Relaxed structures from a DFT study of H2 adsorbed on Al/Rh-terminated RhAl(110)

They can include metastable forms and reference structures, such as a clean host or a free molecule. Learned potentials proposed many of the starting structures, and made any amorphous part.

A slab (Al32H2Rh32), relaxed in rev-vdW-DF2 with the first 32 atoms held:
66
Lattice="10.3569 0 0 -3.4523 9.7646 0 0 0 22.5" pbc="T T F"
Rh 0.863 1.221 6
Al 3.452 1.221 6
Rh 6.042 1.221 6
Al 8.631 1.221 6
Al 0 3.662 6
Rh 2.589 3.662 6
Al 5.178 3.662 6
Rh 7.768 3.662 6
Rh -0.863 6.103 6
Al 1.726 6.103 6
Rh 4.315 6.103 6
Al 6.905 6.103 6
Al -1.726 8.544 6
Rh 0.863 8.544 6
Al 3.452 8.544 6
Rh 6.042 8.544 6
Al 0 0 8.114
Rh 2.589 0 8.114
Al 5.178 0 8.114
Rh 7.768 0 8.114
Rh -0.863 2.441 8.114
Al 1.726 2.441 8.114
Rh 4.315 2.441 8.114
Al 6.905 2.441 8.114
Al -1.726 4.882 8.114
Rh 0.863 4.882 8.114
Al 3.452 4.882 8.114
Rh 6.042 4.882 8.114
Rh -2.589 7.324 8.114
Al 0 7.324 8.114
Rh 2.589 7.324 8.114
Al 5.179 7.324 8.114
Rh 0.9 1.195 10.213
Rh 6.043 1.222 10.184
Al 8.634 1.222 10.243
Al -0.001 3.658 10.243
Rh 2.59 3.664 10.184
Al 5.183 3.668 10.247
Rh 7.768 3.662 10.182
Rh -0.864 6.101 10.184
Al 1.727 6.106 10.243
Rh 4.315 6.103 10.182
Al 6.9 6.097 10.247
Al 3.449 8.542 10.243
Rh 6.04 8.543 10.184
Rh 0.827 8.57 10.213
Al 3.462 1.235 10.26
Al -1.736 8.53 10.26
Rh -0.859 2.438 12.24
Rh 2.585 7.327 12.24
Rh 7.768 0 12.25
Rh 4.328 2.46 12.253
Rh 0.863 4.882 12.25
Rh 6.042 4.882 12.256
Rh 7.755 7.305 12.253
Rh 2.589 0 12.401
Al 5.214 0.006 12.403
Al 1.72 2.476 12.403
Al 6.919 2.452 12.449
Al 3.457 4.899 12.449
Al 8.626 4.865 12.449
Al 0.006 7.288 12.403
Al 5.164 7.313 12.449
Al 6.869 9.759 12.403
H 2.206 0.27 14.033
H -0.48 9.495 14.033

A slab (Al32H2Rh32), relaxed in rev-vdW-DF2 with the first 32 atoms held:
66
Lattice="10.3569 0 0 -3.4523 9.7646 0 0 0 22.5" pbc="T T F"
Rh 0.863 1.221 6
Al 3.452 1.221 6
Rh 6.042 1.221 6
Al 8.631 1.221 6
Al 0 3.662 6
Rh 2.589 3.662 6
Al 5.178 3.662 6
Rh 7.768 3.662 6
Rh -0.863 6.103 6
Al 1.726 6.103 6
Rh 4.315 6.103 6
Al 6.905 6.103 6
Al -1.726 8.544 6
Rh 0.863 8.544 6
Al 3.452 8.544 6
Rh 6.042 8.544 6
Al 0 0 8.114
Rh 2.589 0 8.114
Al 5.178 0 8.114
Rh 7.768 0 8.114
Rh -0.863 2.441 8.114
Al 1.726 2.441 8.114
Rh 4.315 2.441 8.114
Al 6.905 2.441 8.114
Al -1.726 4.882 8.114
Rh 0.863 4.882 8.114
Al 3.452 4.882 8.114
Rh 6.042 4.882 8.114
Rh -2.589 7.324 8.114
Al 0 7.324 8.114
Rh 2.589 7.324 8.114
Al 5.179 7.324 8.114
Rh 0.899 1.195 10.213
Rh 6.043 1.222 10.184
Al 8.634 1.222 10.243
Al -0.001 3.658 10.243
Rh 2.59 3.664 10.184
Al 5.183 3.668 10.247
Rh 7.768 3.662 10.182
Rh -0.864 6.101 10.184
Al 1.727 6.106 10.243
Rh 4.315 6.103 10.182
Al 6.901 6.097 10.247
Al 3.449 8.542 10.243
Rh 6.04 8.543 10.184
Rh 0.827 8.57 10.213
Al 3.462 1.235 10.26
Al -1.736 8.53 10.26
Rh -0.859 2.438 12.24
Rh 0.863 4.882 12.25
Rh 2.585 7.327 12.24
Rh 7.768 0 12.25
Rh 4.328 2.46 12.253
Rh 6.042 4.882 12.256
Rh 7.755 7.305 12.253
Rh 2.589 0 12.402
Al 5.214 0.006 12.403
Al 1.72 2.476 12.403
Al 6.919 2.452 12.449
Al 3.457 4.9 12.449
Al 8.626 4.865 12.449
Al 0.006 7.288 12.403
Al 5.164 7.313 12.449
Al 6.87 9.759 12.403
H 2.196 0.257 14.032
H -0.471 9.507 14.032

A slab (Al32H2Rh32), relaxed in rev-vdW-DF2 with the first 32 atoms held:
66
Lattice="10.3569 0 0 -3.4523 9.7646 0 0 0 22.5" pbc="T T F"
Rh 0.863 1.221 6
Al 3.452 1.221 6
Rh 6.042 1.221 6
Al 8.631 1.221 6
Al 0 3.662 6
Rh 2.589 3.662 6
Al 5.178 3.662 6
Rh 7.768 3.662 6
Rh -0.863 6.103 6
Al 1.726 6.103 6
Rh 4.315 6.103 6
Al 6.905 6.103 6
Al -1.726 8.544 6
Rh 0.863 8.544 6
Al 3.452 8.544 6
Rh 6.042 8.544 6
Al 0 0 8.114
Rh 2.589 0 8.114
Al 5.178 0 8.114
Rh 7.768 0 8.114
Rh -0.863 2.441 8.114
Al 1.726 2.441 8.114
Rh 4.315 2.441 8.114
Al 6.905 2.441 8.114
Al -1.726 4.882 8.114
Rh 0.863 4.882 8.114
Al 3.452 4.882 8.114
Rh 6.042 4.882 8.114
Rh -2.589 7.324 8.114
Al 0 7.324 8.114
Rh 2.589 7.324 8.114
Al 5.179 7.324 8.114
Rh 0.863 1.22 10.187
Al 3.452 1.221 10.248
Rh 6.041 1.221 10.187
Al 8.631 1.22 10.248
Al 0 3.662 10.248
Rh 2.589 3.662 10.187
Al 5.178 3.662 10.248
Rh 7.768 3.662 10.187
Rh -0.863 6.103 10.187
Al 1.726 6.103 10.248
Rh 4.315 6.103 10.187
Al 6.905 6.103 10.248
Al -1.726 8.544 10.248
Rh 0.863 8.544 10.187
Al 3.452 8.544 10.248
Rh 6.042 8.544 10.187
Rh 2.589 0 12.253
Rh 7.768 0 12.253
Rh -0.864 2.441 12.252
Rh 4.315 2.441 12.253
Rh 0.863 4.882 12.254
Rh 6.042 4.882 12.253
Rh -2.589 7.323 12.253
Rh 2.59 7.324 12.252
Al 0 0 12.439
Al 5.179 0 12.44
Al 1.726 2.44 12.438
Al 6.904 2.441 12.439
Al 3.453 4.883 12.438
Al 8.63 4.882 12.437
Al 0 7.325 12.438
Al 5.179 7.324 12.439
H 0.779 4.845 15.651
H 0.763 4.856 16.403
